Relaxed structures: I4/mmm In(001) on P213 CoSi(100)

9 cells of In(001) on 5 of CoSi(100), with [010] along [012]; the film is strained by −1.4% and −1.4% in the plane and +3.2% along its normal. The learned potential PET-MAD placed the film on the substrate, for up to three pairs of terminations. DFT then relaxed up to 6 Å on each side of the interface, with the rest of the substrate held and the rest of the film rigid, and the same atoms of each slab alone.

The interface (Co60In45Si60), relaxed in r2SCAN+rVV10:
165
Lattice="4.3759 8.7518 0 -8.7518 4.3759 0 0 0 38.4" pbc="T T F"
Si -1.705 2.561 7.488
Si -6.081 6.937 7.488
Si -1.705 6.937 7.488
Si 2.671 6.937 7.488
Si -1.705 11.313 7.488
Co 0.474 1.757 7.554
Co -3.902 6.132 7.554
Co 0.473 6.132 7.554
Co -3.902 10.508 7.554
Co 0.474 10.508 7.554
Si -3.958 3.941 8.13
Si 0.418 3.941 8.13
Si -3.958 8.317 8.13
Si 0.418 8.317 8.13
Si -3.958 12.693 8.13
Co -6.108 4.793 8.363
Co -1.732 4.793 8.363
Co -6.108 9.169 8.363
Co -1.732 9.169 8.363
Co 2.644 9.169 8.363
Si -0.408 1.772 9.63
Co -2.637 2.651 9.643
Si -4.784 6.148 9.63
Si -0.408 6.148 9.63
Co -7.013 7.027 9.643
Co -2.637 7.027 9.643
Co 1.739 7.027 9.643
Si -4.784 10.524 9.63
Si -0.408 10.524 9.63
Co -2.637 11.402 9.643
Si -6.983 4.781 10.444
Si -2.607 4.781 10.444
Si 1.769 4.781 10.444
Si -2.607 9.157 10.444
Si 1.769 9.157 10.444
Co -4.836 3.902 10.524
Co -0.46 3.902 10.524
Co -4.836 8.278 10.524
Co -0.46 8.278 10.524
Co 3.916 8.278 10.524
Co 0.455 1.722 11.776
Si -1.78 2.591 11.817
Co -3.921 6.098 11.776
Co 0.455 6.098 11.776
Si -6.156 6.967 11.817
Si -1.78 6.967 11.817
Si 2.596 6.967 11.817
Co -3.921 10.474 11.776
Co 0.455 10.474 11.776
Si -1.78 11.343 11.817
Si -3.966 3.966 12.631
Si 0.41 3.966 12.631
Si -3.966 8.342 12.631
Si 0.41 8.342 12.631
Si -3.966 12.718 12.631
Co -6.108 4.832 12.677
Co -1.732 4.832 12.677
Co -6.108 9.207 12.677
Co -1.732 9.207 12.677
Co 2.644 9.207 12.677
Si -0.41 1.778 13.999
Co -2.644 2.644 13.953
Si -4.786 6.154 13.999
Si -0.41 6.154 13.999
Co -7.019 7.019 13.953
Co -2.644 7.019 13.953
Co 1.732 7.019 13.953
Si -4.786 10.53 13.999
Si -0.41 10.53 13.999
Co -2.644 11.395 13.953
Si -6.97 4.782 14.816
Si -2.597 4.784 14.814
Si 1.779 4.784 14.814
Si -2.602 9.161 14.813
Si 1.78 9.157 14.81
Co -4.829 3.917 14.864
Co -0.45 3.919 14.861
Co -4.831 8.295 14.86
Co -0.459 8.295 14.86
Co 3.924 8.294 14.862
Co 0.467 1.721 16.134
Co -3.919 6.102 16.139
Co 0.456 6.101 16.14
Co -3.923 10.478 16.142
Co 0.462 10.475 16.131
Si -1.765 2.597 16.181
Si -6.141 6.97 16.195
Si -1.774 6.968 16.191
Si 2.607 6.971 16.186
Si -1.78 11.352 16.191
Si -3.978 3.973 17.01
Si 0.404 3.963 17.008
Co -1.734 4.83 17.04
Si -3.988 8.339 17.008
Si 0.383 8.334 17
Co -6.114 9.216 17.041
Co -1.739 9.205 17.038
Co 2.638 9.211 17.037
Si -3.979 12.713 17.017
Co -6.112 4.832 17.057
Co -2.643 2.656 18.292
Co -7.02 7.016 18.31
Co -2.664 7.02 18.316
Co 1.698 7.029 18.299
Co -2.659 11.388 18.315
Si -0.374 1.772 18.413
Si -0.393 10.534 18.383
Si -4.782 6.145 18.476
Si -0.433 6.155 18.457
Si -4.816 10.556 18.485
Si -2.725 9.198 19.121
Si 1.659 9.232 19.108
Co -4.876 3.926 19.198
Co -0.502 3.942 19.184
Si -7.059 4.783 19.191
Si -2.671 4.797 19.174
Si 1.69 4.829 19.152
Co -0.501 8.348 19.249
Co -4.89 8.352 19.201
Co 3.849 8.359 19.208
In -1.651 2.203 20.964
In -6.388 6.828 20.993
In -2.1 7.037 21.004
In 1.508 7.226 20.964
In -1.228 10.715 20.998
In -4.733 9.444 21.541
In 0.064 4.631 21.616
In -4.175 4.707 21.601
In -4.068 12.549 21.63
In 0.005 8.674 23.303
In -3.914 7.148 23.693
In -3.124 2.882 23.828
In -2.701 10.212 23.772
In -0.351 1.494 23.886
In -6.224 4.595 23.869
In 1.852 3.95 23.952
In 2.76 7.093 23.968
In -1.188 5.667 24.109
In -0.637 3.507 26.442
In -3.555 4.966 26.442
In -6.472 6.424 26.442
In 0.821 6.424 26.442
In -2.096 7.883 26.442
In -5.013 9.341 26.442
In 2.28 9.341 26.442
In -0.637 10.8 26.442
In -3.555 12.259 26.442
In 0.09 1.312 28.835
In -2.828 2.771 28.835
In -5.745 4.229 28.835
In 1.548 4.229 28.835
In -1.369 5.688 28.835
In -4.286 7.147 28.835
In 3.007 7.147 28.835
In 0.09 8.605 28.835
In -2.828 10.064 28.835
In -0.64 3.503 31.241
In -3.557 4.961 31.241
In -6.474 6.42 31.241
In 0.819 6.42 31.241
In -2.098 7.879 31.241
In -5.016 9.337 31.241
In 2.278 9.337 31.241
In -0.64 10.796 31.241
In -3.557 12.255 31.241

The strained slab of I4/mmm In(001) alone (In45), relaxed in r2SCAN+rVV10:
45
Lattice="4.3759 8.7518 0 -8.7518 4.3759 0 0 0 23.04" pbc="T T F"
In -0.659 3.499 6.469
In -3.58 4.951 6.47
In -6.501 6.403 6.472
In 0.805 6.414 6.472
In -2.115 7.866 6.471
In -5.035 9.317 6.469
In 2.26 9.333 6.47
In -0.662 10.785 6.471
In -3.582 12.237 6.47
In 0.075 1.322 9.023
In -2.839 2.785 9.022
In -5.757 4.242 9.024
In 1.532 4.24 9.023
In -1.383 5.704 9.024
In -4.301 7.161 9.023
In 2.996 7.155 9.023
In 0.081 8.619 9.024
In -2.838 10.076 9.023
In -0.629 3.558 11.521
In -3.546 5.017 11.521
In -6.464 6.475 11.521
In 0.829 6.475 11.521
In -2.088 7.934 11.521
In -5.005 9.393 11.521
In 2.288 9.393 11.521
In -0.629 10.851 11.521
In -3.547 12.31 11.521
In 0.098 1.363 13.914
In -2.82 2.822 13.914
In -5.737 4.28 13.914
In 1.556 4.28 13.914
In -1.361 5.739 13.914
In -4.278 7.198 13.914
In 3.015 7.198 13.914
In 0.098 8.656 13.914
In -2.82 10.115 13.914
In -0.632 3.554 16.32
In -3.549 5.012 16.32
In -6.466 6.471 16.32
In 0.827 6.471 16.32
In -2.09 7.93 16.32
In -5.008 9.388 16.32
In 2.286 9.388 16.32
In -0.632 10.847 16.32
In -3.549 12.306 16.32
